Relaxed point defects in Zr3Ta3N (Fd-3m)

Each is one defect in a periodic cell, named by the atoms that it adds and removes. Nearby atoms may have rearranged, and its site needn't be the most stable one. Unless it was free, the lattice is the bulk crystal's, which may come from another functional.

Cu in place of one Zr atom (CuN8Ta24Zr23), relaxed in r2SCAN:
56
Lattice="6.3117 0 6.3117 0 -6.3117 -6.3117 18.9351 18.9351 12.6234" pbc="T T T"
Ta 2.617 -3.646 -3.661
Ta 3.15 -6.286 -3.14
Zr 4.744 -3.877 -1.57
Zr 2.386 -1.547 -1.581
Zr 7.891 1.543 -0.741
N 6.4 -0.173 -0.175
N 3.172 -3.128 0.003
Ta 6.874 -3.689 0.526
Ta 2.684 0.546 0.543
Zr 4.781 -1.547 0.726
Zr 7.876 -0.733 1.555
Zr 10.249 1.554 1.588
Zr 7.884 3.857 1.574
Cu 5.178 1.858 1.865
Ta 6.305 -3.113 3.146
N 9.483 0.007 3.16
Ta 12.636 3.145 3.193
N 6.295 3.18 3.184
Ta 9.494 6.288 3.151
Ta 5.764 -0.456 3.641
Ta 10.001 3.653 3.676
Ta 12.107 5.76 3.691
Zr 7.888 1.573 3.879
Zr 14.211 7.886 3.902
Zr 11.095 0.728 4.748
Zr 7.138 4.703 4.7
Ta 12.086 3.621 5.843
Ta 10.003 5.767 5.789
Ta 6.34 0.012 6.287
Ta 9.481 3.158 6.31
Ta 12.629 6.265 6.302
N 9.476 9.446 6.314
Ta 15.787 9.475 6.307
Ta 15.255 6.836 6.837
Ta 13.16 8.917 6.853
Zr 18.192 7.888 7.887
Zr 14.215 11.872 7.894
Zr 11.054 4.737 8.731
Zr 17.363 11.048 8.721
Ta 13.172 6.829 8.919
Ta 15.26 8.925 8.936
Ta 19.481 13.174 8.928
N 18.947 9.469 9.463
N 15.787 12.623 9.468
Zr 17.362 8.704 11.047
Zr 19.687 11.049 11.049
Zr 17.358 13.374 11.042
Zr 15.025 11.023 11.056
Zr 20.518 14.22 11.872
Ta 22.629 12.11 12.089
Ta 18.409 16.334 12.08
N 18.944 12.628 12.623
Zr 17.359 11.031 13.377
Zr 22.859 14.224 14.19
Zr 20.526 16.546 14.197
Ta 22.622 16.332 16.302

Cu in place of one Ta atom (CuN8Ta23Zr24), relaxed in r2SCAN:
56
Lattice="6.3117 0 6.3117 0 -6.3117 -6.3117 18.9351 18.9351 12.6234" pbc="T T T"
Cu 2.62 -3.694 -3.696
Ta 3.151 -6.212 -3.167
Ta 0.102 -3.162 -3.167
Zr 4.747 -3.915 -1.565
Zr 2.398 -1.567 -1.565
Zr 7.893 1.579 -0.753
N 3.15 -3.163 -0.044
N 6.319 0.005 0.005
N 9.471 3.158 0.007
Ta 6.852 -3.681 0.542
Ta 2.632 0.538 0.542
Zr 4.724 -1.59 0.753
Zr 7.892 -0.724 1.583
Zr 5.59 1.578 1.583
Zr 10.22 1.573 1.586
Zr 7.887 3.906 1.586
N 9.45 -0.043 3.15
N 6.271 3.136 3.149
Ta 9.466 6.309 3.155
Ta 5.762 -0.552 3.657
Ta 9.987 3.673 3.701
Ta 12.096 5.782 3.696
Zr 7.894 1.58 3.917
Zr 14.212 7.899 3.903
Zr 11.025 0.743 4.733
Zr 7.057 4.712 4.733
Ta 12.071 3.669 5.789
Ta 9.983 5.758 5.789
Ta 6.323 0.009 6.3
Ta 12.617 6.303 6.326
Ta 15.777 9.463 6.306
Ta 9.462 3.148 6.404
Ta 15.257 6.845 6.838
Ta 13.158 8.944 6.838
Zr 18.197 7.902 7.897
Zr 14.216 11.883 7.897
Zr 11.047 4.733 8.717
Zr 17.376 11.062 8.72
Ta 13.151 6.837 8.943
Ta 15.259 8.945 8.942
Ta 19.479 13.165 8.938
Ta 12.623 9.464 9.467
N 18.946 9.48 9.465
N 15.794 12.633 9.465
Zr 19.706 11.06 11.038
Zr 17.374 13.393 11.038
Zr 17.365 8.723 11.051
Zr 15.037 11.051 11.051
Zr 20.527 14.213 11.907
Ta 22.619 12.093 12.064
Ta 18.407 16.305 12.064
N 18.945 12.631 12.628
Zr 17.366 11.052 13.381
Zr 22.859 14.217 14.203
Zr 20.53 16.545 14.203
Ta 22.642 16.328 16.291

Cu in place of one N atom (CuN7Ta24Zr24), relaxed in r2SCAN:
56
Lattice="6.3117 0 6.3117 0 -6.3117 -6.3117 18.9351 18.9351 12.6234" pbc="T T T"
Ta 2.638 -3.674 -3.653
Zr 4.709 -3.932 -1.536
Zr 2.38 -1.602 -1.536
Zr 8.067 1.755 -0.89
Cu 6.312 0 0
Ta 6.843 -3.646 0.528
Ta 2.666 0.532 0.528
Zr 4.557 -1.755 0.89
Zr 10.244 1.602 1.536
Zr 7.914 3.932 1.536
Zr 8.048 -0.876 1.734
Zr 5.435 1.736 1.734
N 9.468 0 3.156
N 6.312 3.156 3.156
Ta 5.769 -0.542 3.636
Ta 9.986 3.674 3.653
Ta 12.102 5.79 3.71
Zr 7.877 1.565 3.892
Zr 14.195 7.883 3.911
Zr 10.887 0.876 4.578
Zr 7.188 4.575 4.578
Ta 12.092 3.646 5.783
Ta 9.957 5.78 5.783
Ta 6.327 0.015 6.291
Ta 9.468 3.156 6.312
Ta 12.608 6.296 6.332
Ta 15.779 9.468 6.312
Ta 15.238 6.843 6.85
Ta 13.154 8.927 6.85
Zr 18.185 7.888 7.889
Zr 14.2 11.874 7.889
Zr 11.058 4.747 8.731
Zr 17.364 11.052 8.712
Ta 15.272 8.961 8.936
Ta 19.457 13.145 8.913
Ta 13.166 6.854 8.987
Ta 15.822 6.323 9.45
Ta 12.635 9.51 9.45
N 18.935 9.468 9.468
N 15.779 12.623 9.468
Ta 22.049 12.612 9.485
Ta 18.924 15.737 9.485
Zr 17.4 8.741 11.019
Zr 19.685 11.047 11.046
Zr 15.053 11.088 11.019
Zr 17.359 13.373 11.046
Zr 20.499 14.187 11.887
Ta 22.632 12.092 12.085
Ta 18.404 16.32 12.085
N 15.817 9.505 12.63
N 18.935 12.623 12.623
N 22.053 15.741 12.617
Zr 17.371 11.06 13.36
Zr 22.817 14.159 14.227
Zr 20.47 16.506 14.227
Ta 22.598 16.286 16.311

One interstitial C atom (CN12Ta36Zr36), relaxed in r2SCAN with the lattice free:
85
Lattice="-6.3178 0 6.3178 0 0 12.6356 0 18.9601 -31.5889" pbc="T T T"
N -0.055 18.893 -25.332
Ta -6.31 18.955 -25.269
Zr -1.577 17.375 -24.527
Ta -3.166 18.955 -22.125
Ta -2.626 16.319 -21.585
Ta -0.55 18.4 -21.567
Zr -1.579 13.381 -20.538
Zr -5.568 17.375 -20.536
Ta -0.532 16.319 -19.491
Ta -2.608 18.4 -19.509
N 0 12.634 -18.959
Ta -3.16 15.777 -18.957
Ta -5.792 15.261 -18.433
Zr -0.752 14.213 -17.378
Zr -4.738 18.23 -17.379
Zr -1.581 17.375 -16.549
Ta -3.684 15.261 -16.325
Ta -3.161 12.635 -15.802
Ta -6.316 15.777 -15.801
N -3.103 18.893 -15.744
Ta -0.53 12.108 -15.269
Zr -1.579 15.041 -14.22
Zr -3.908 17.375 -14.222
Zr -4.737 14.213 -13.393
Ta -0.53 10.006 -13.171
Ta -2.628 12.108 -13.171
N -3.16 15.784 -12.639
Zr -0.752 7.901 -11.062
Zr -4.738 11.883 -11.061
Zr -2.406 14.213 -11.062
Zr -4.738 16.543 -11.061
Zr -1.579 11.057 -10.237
Ta -3.687 8.957 -10.01
N 0 9.48 -9.481
N -3.158 12.634 -9.481
N -6.316 15.784 -9.484
Ta -0.532 5.795 -8.95
Zr -4.739 14.213 -8.73
Zr -1.579 8.733 -7.902
Zr -3.913 11.057 -7.902
Zr -4.739 7.901 -7.075
Ta -2.626 5.795 -6.855
N -3.158 9.48 -6.324
Ta -6.315 12.635 -6.32
Ta -3.687 13.157 -5.794
Zr -1.579 11.057 -5.568
Zr -2.406 7.901 -4.743
Zr -4.738 10.231 -4.744
Zr -1.577 4.739 -3.914
Ta -5.789 13.157 -3.693
N -3.16 6.33 -3.166
N -0.055 3.221 -3.108
Ta -2.628 10.006 -2.633
Zr -4.737 7.901 -2.412
Zr -1.579 2.403 -1.585
Zr -3.908 4.739 -1.583
Zr -1.579 7.073 -1.585
Zr -5.563 11.057 -1.585
N -3.103 3.221 -0.061
Ta -6.316 6.337 -0.004
Ta -3.161 9.479 -0.003
Ta -3.684 6.853 0.52
Ta -5.789 8.957 0.523
Zr -1.581 4.739 0.744
Zr -2.435 1.577 1.574
Zr -4.738 3.884 1.574
Ta -5.792 6.853 2.628
Ta -3.16 6.337 3.153
Ta -6.315 9.479 3.151
Ta -2.608 3.714 3.704
Zr -4.738 1.577 3.877
Zr -1.579 0.751 4.733
Zr -5.568 4.739 4.731
Ta -0.55 3.714 5.762
Ta -3.166 3.159 6.32
N -6.316 6.33 6.314
Ta -3.687 0.514 6.841
Ta -5.789 2.64 6.841
Zr -0.723 1.577 7.892
Zr -4.738 5.571 7.892
Ta -5.789 0.514 8.943
Ta -3.687 2.64 8.943
Ta -6.31 3.159 9.464
Zr -4.738 1.577 11.907
C -4.738 1.577 14.21

One interstitial F atom (FN12Ta36Zr36), relaxed in r2SCAN with the lattice free:
85
Lattice="-6.3144 0 6.3144 0 0 12.6289 0 18.9541 -31.5722" pbc="T T T"
N -0.003 18.945 -25.267
Zr -1.581 17.362 -24.515
Ta 0 15.779 -22.105
Ta -3.161 18.945 -22.11
Ta -2.631 16.312 -21.58
Ta -0.541 18.401 -21.564
Zr -1.578 13.379 -20.527
Zr -5.567 17.362 -20.529
Ta -0.526 16.312 -19.474
Ta -2.615 18.401 -19.49
N 0 12.631 -18.949
Ta -3.156 15.779 -18.949
Ta -5.785 15.263 -18.419
Zr -0.752 14.21 -17.371
Zr -4.735 18.143 -17.37
Zr -1.576 17.362 -16.539
Ta -3.686 15.263 -16.321
Ta -3.156 12.629 -15.791
N -0.003 15.792 -15.787
N -3.153 18.945 -15.788
Ta -0.529 12.108 -15.262
Zr -1.578 15.036 -14.213
Zr -3.904 17.362 -14.21
Zr -4.736 14.21 -13.387
Ta -0.529 9.999 -13.163
Ta -2.628 12.108 -13.163
Ta 0 12.629 -12.634
N -3.153 15.792 -12.638
Ta -6.31 18.945 -12.63
Zr -0.752 7.897 -11.055
Zr -4.735 11.881 -11.055
Zr -2.404 14.21 -11.055
Zr -4.735 16.541 -11.055
Zr -1.578 11.053 -10.23
Ta -3.687 8.951 -10.007
N 0 9.476 -9.476
N -3.156 12.631 -9.476
Ta -0.526 5.795 -8.951
Zr -4.735 14.21 -8.724
Zr -1.578 8.728 -7.898
Zr -3.91 11.053 -7.898
Zr -4.735 7.897 -7.072
Ta -2.631 5.795 -6.846
Ta 0 6.328 -6.32
N -3.156 9.476 -6.32
Ta -3.687 13.156 -5.79
Zr -1.578 11.053 -5.567
Zr -2.404 7.897 -4.742
Zr -4.735 10.226 -4.741
Zr -1.581 4.745 -3.91
Ta -5.784 13.156 -3.692
N -0.003 3.161 -3.159
N -3.153 6.315 -3.159
Ta 0 9.478 -3.162
Ta -2.628 9.999 -2.633
Zr -4.736 7.897 -2.41
Zr -1.578 2.408 -1.584
Zr -3.904 4.745 -1.586
Zr -1.578 7.071 -1.584
Zr -5.561 11.053 -1.584
N -3.153 3.161 -0.009
N -0.003 6.315 -0.009
Ta -3.156 9.478 -0.006
Ta -3.686 6.844 0.524
Ta -5.784 8.951 0.525
Zr -1.576 4.745 0.742
Zr -2.354 1.576 1.573
Zr -4.735 3.963 1.573
Ta -5.785 6.844 2.623
Ta -3.156 6.328 3.152
Ta -2.615 3.705 3.694
Zr -4.735 1.576 3.955
Zr -1.578 0.745 4.731
Zr -5.567 4.745 4.733
Ta -0.541 3.705 5.768
Ta -3.161 3.162 6.313
Ta -3.683 0.526 6.835
Ta -5.788 2.626 6.835
Zr -0.803 1.576 7.888
Zr -4.735 5.565 7.888
Ta -5.788 0.526 8.941
Ta -3.683 2.626 8.941
Ta -6.31 3.162 9.463
Zr -4.735 1.576 11.821
F -4.735 1.576 14.202

One interstitial B atom (BN12Ta36Zr36), relaxed in r2SCAN with the lattice free:
85
Lattice="-6.3211 0 6.3211 0 0 12.6422 0 18.9695 -31.6054" pbc="T T T"
N -0.054 18.901 -25.344
Zr -1.581 17.378 -24.541
Ta -0.001 15.783 -22.128
Ta -3.161 18.958 -22.13
Ta -2.628 16.323 -21.597
Ta -0.544 18.41 -21.584
Zr -1.58 13.386 -20.549
Zr -5.573 17.378 -20.549
Ta -0.532 16.323 -19.501
Ta -2.615 18.41 -19.513
N 0 12.637 -18.969
Ta -3.159 15.783 -18.97
Ta -5.795 15.259 -18.443
Zr -0.75 14.216 -17.387
Zr -4.74 18.176 -17.388
Zr -1.579 17.378 -16.556
Ta -3.686 15.259 -16.334
Ta -3.162 12.639 -15.81
N -3.106 18.901 -15.754
Ta -0.531 12.113 -15.277
Zr -1.58 15.044 -14.228
Zr -3.908 17.378 -14.227
Zr -4.739 14.216 -13.398
Ta -0.531 10.012 -13.178
Ta -2.629 12.113 -13.178
N -3.163 15.785 -12.644
Ta -6.32 18.958 -12.647
Zr -0.75 7.909 -11.068
Zr -4.74 11.886 -11.067
Zr -2.409 14.216 -11.068
Zr -4.74 16.541 -11.067
Zr -1.58 11.062 -10.243
Ta -3.689 8.96 -10.015
N 0 9.487 -9.487
N -3.16 12.637 -9.487
N -6.317 15.785 -9.49
Ta -0.532 5.802 -8.954
Zr -4.742 14.216 -8.736
Zr -1.58 8.739 -7.907
Zr -3.916 11.062 -7.907
Zr -4.742 7.909 -7.077
Ta -2.628 5.802 -6.859
Ta -0.001 6.341 -6.328
N -3.16 9.487 -6.326
Ta -6.318 12.639 -6.324
Ta -3.689 13.165 -5.798
Zr -1.58 11.062 -5.57
Zr -2.409 7.909 -4.745
Zr -4.74 10.239 -4.746
Zr -1.581 4.747 -3.914
Ta -5.792 13.165 -3.694
N -3.163 6.34 -3.169
N -0.054 3.224 -3.111
Ta -2.629 10.012 -2.635
Zr -4.739 7.909 -2.415
Zr -1.58 2.411 -1.585
Zr -3.908 4.747 -1.586
Zr -1.58 7.08 -1.585
Zr -5.564 11.062 -1.585
N -3.106 3.224 -0.059
Ta -3.162 9.486 -0.003
Ta -3.686 6.865 0.521
Ta -5.792 8.96 0.523
Zr -1.579 4.747 0.743
Zr -2.376 1.578 1.575
Zr -4.74 3.949 1.575
Ta -5.795 6.865 2.63
Ta -3.159 6.341 3.157
Ta -6.318 9.486 3.153
Ta -2.615 3.715 3.7
Zr -4.74 1.578 3.94
Zr -1.58 0.744 4.736
Zr -5.573 4.747 4.736
Ta -0.544 3.715 5.771
Ta -3.161 3.166 6.317
N -6.317 6.34 6.319
Ta -3.7 0.512 6.856
Ta -5.781 2.643 6.856
Zr -0.784 1.578 7.896
Zr -4.74 5.584 7.896
Ta -5.781 0.512 8.937
Ta -3.7 2.643 8.937
Ta -6.32 3.166 9.476
Zr -4.74 1.578 11.852
B -4.74 1.578 14.217

One interstitial O atom (N12OTa36Zr36), relaxed in r2SCAN with the lattice free:
85
Lattice="-6.3124 0 6.3124 0 0 12.6249 0 18.9472 -31.5622" pbc="T T T"
N -0.026 18.915 -25.281
Ta -6.304 18.945 -25.247
Zr -1.576 17.363 -24.505
Ta -3.164 18.945 -22.106
Ta -2.627 16.312 -21.57
Ta -0.545 18.394 -21.553
Zr -1.578 13.374 -20.521
Zr -5.562 17.363 -20.519
Ta -0.528 16.312 -19.471
Ta -2.611 18.394 -19.488
N -0.001 12.628 -18.944
Ta -3.157 15.775 -18.941
Ta -5.783 15.263 -18.414
Zr -0.753 14.207 -17.365
Zr -4.734 18.217 -17.364
Zr -1.579 17.363 -16.536
Ta -3.685 15.263 -16.315
Ta -3.157 12.628 -15.787
Ta -6.311 15.775 -15.788
N -0.002 15.787 -15.784
N -3.129 18.915 -15.76
Ta -0.529 12.102 -15.257
Zr -1.578 15.032 -14.208
Zr -3.905 17.363 -14.21
Zr -4.734 14.207 -13.383
Ta -0.529 9.996 -13.159
Ta -2.627 12.102 -13.159
N -3.153 15.787 -12.632
Zr -0.753 7.891 -11.052
Zr -4.734 11.876 -11.052
Zr -2.402 14.207 -11.052
Zr -4.734 16.542 -11.052
Zr -1.578 11.049 -10.227
Ta -3.685 8.948 -10.003
N -0.001 9.471 -9.472
N -3.154 12.628 -9.472
Ta -0.528 5.787 -8.945
Zr -4.734 14.207 -8.721
Zr -1.578 8.725 -7.896
Zr -3.909 11.049 -7.896
Zr -4.734 7.891 -7.071
Ta -2.627 5.787 -6.846
N -3.154 9.471 -6.319
Ta -6.311 12.628 -6.317
Ta -3.685 13.15 -5.789
Zr -1.578 11.049 -5.564
Zr -2.402 7.891 -4.74
Zr -4.734 10.222 -4.739
Zr -1.576 4.735 -3.911
Ta -5.783 13.15 -3.69
N -3.153 6.312 -3.159
N -0.026 3.183 -3.135
Ta -2.627 9.996 -2.632
Zr -4.734 7.891 -2.408
Zr -1.578 2.399 -1.583
Zr -3.905 4.735 -1.581
Zr -1.578 7.067 -1.583
Zr -5.559 11.049 -1.583
N -3.129 3.183 -0.032
Ta -6.311 6.324 -0.004
N -0.002 6.312 -0.007
Ta -3.157 9.47 -0.004
Ta -3.685 6.836 0.524
Ta -5.783 8.948 0.524
Zr -1.579 4.735 0.744
Zr -2.43 1.576 1.573
Zr -4.734 3.882 1.573
Ta -5.783 6.836 2.622
Ta -3.157 6.324 3.15
Ta -6.311 9.47 3.15
Ta -2.611 3.705 3.696
Zr -4.734 1.576 3.877
Zr -1.578 0.753 4.729
Zr -5.562 4.735 4.727
Ta -0.545 3.705 5.762
Ta -3.164 3.154 6.315
Ta -3.674 0.525 6.826
Ta -5.794 2.627 6.826
Zr -0.726 1.576 7.885
Zr -4.734 5.556 7.885
Ta -5.794 0.525 8.945
Ta -3.674 2.627 8.945
Ta -6.304 3.154 9.456
Zr -4.734 1.576 11.893
O -4.734 1.576 14.198
